Relaxed crystal structures

Rb5PdO2Te (P4/mmm), relaxed in r2SCAN+rVV10:
{"group": "P4/mmm", "cell": {"a": 5.605, "c": 9.411}, "sites": [["Rb", "1a", 0, 0, 0], ["Rb", "4i", 0, 0.5, 0.2696], ["Pd", "1b", 0, 0, 0.5], ["O", "2g", 0, 0, 0.2946], ["Te", "1c", 0.5, 0.5, 0]]}

RbPd2Te3 (R-3m), relaxed in r2SCAN+rVV10:
{"group": "R-3m", "cell": {"a": 7.913, "c": 20.236}, "sites": [["Rb", "6c", 0, 0, 0.2083], ["Pd", "3a", 0, 0, 0], ["Pd", "9e", 0.5, 0, 0], ["Te", "18h", 0.1711, 0.8289, 0.0662]]}

PdO2 (Pbcn), relaxed in r2SCAN+rVV10:
{"group": "Pbcn", "cell": {"a": 4.479, "b": 5.467, "c": 5.075}, "sites": [["Pd", "4c", 0, 0.1479, 0.25], ["O", "8d", 0.2504, 0.401, 0.4301]]}

PdO2 (Pnma), relaxed in r2SCAN+rVV10:
{"group": "Pbnm", "cell": {"a": 4.286, "b": 9.881, "c": 3.055}, "sites": [["Pd", "4c", -0.0161, 0.8679, 0.25], ["O", "4c", 0.7625, 0.1983, 0.25], ["O", "4c", 0.2366, 0.04, 0.25]]}

PdO2 (Pbcn), relaxed in r2SCAN+rVV10:
{"group": "Pbcn", "cell": {"a": 4.268, "b": 11.644, "c": 5.198}, "sites": [["Pd", "4c", 0, 0.0651, 0.25], ["Pd", "4c", 0, 0.8026, 0.25], ["O", "8d", 0.263, 0.1792, 0.4332], ["O", "8d", 0.2309, 0.9342, 0.4152]]}

PdO2 (Pa-3), relaxed in r2SCAN+rVV10:
{"group": "Pa-3", "cell": {"a": 4.877}, "sites": [["Pd", "4a", 0, 0, 0], ["O", "8c", 0.344, 0.344, 0.344]]}
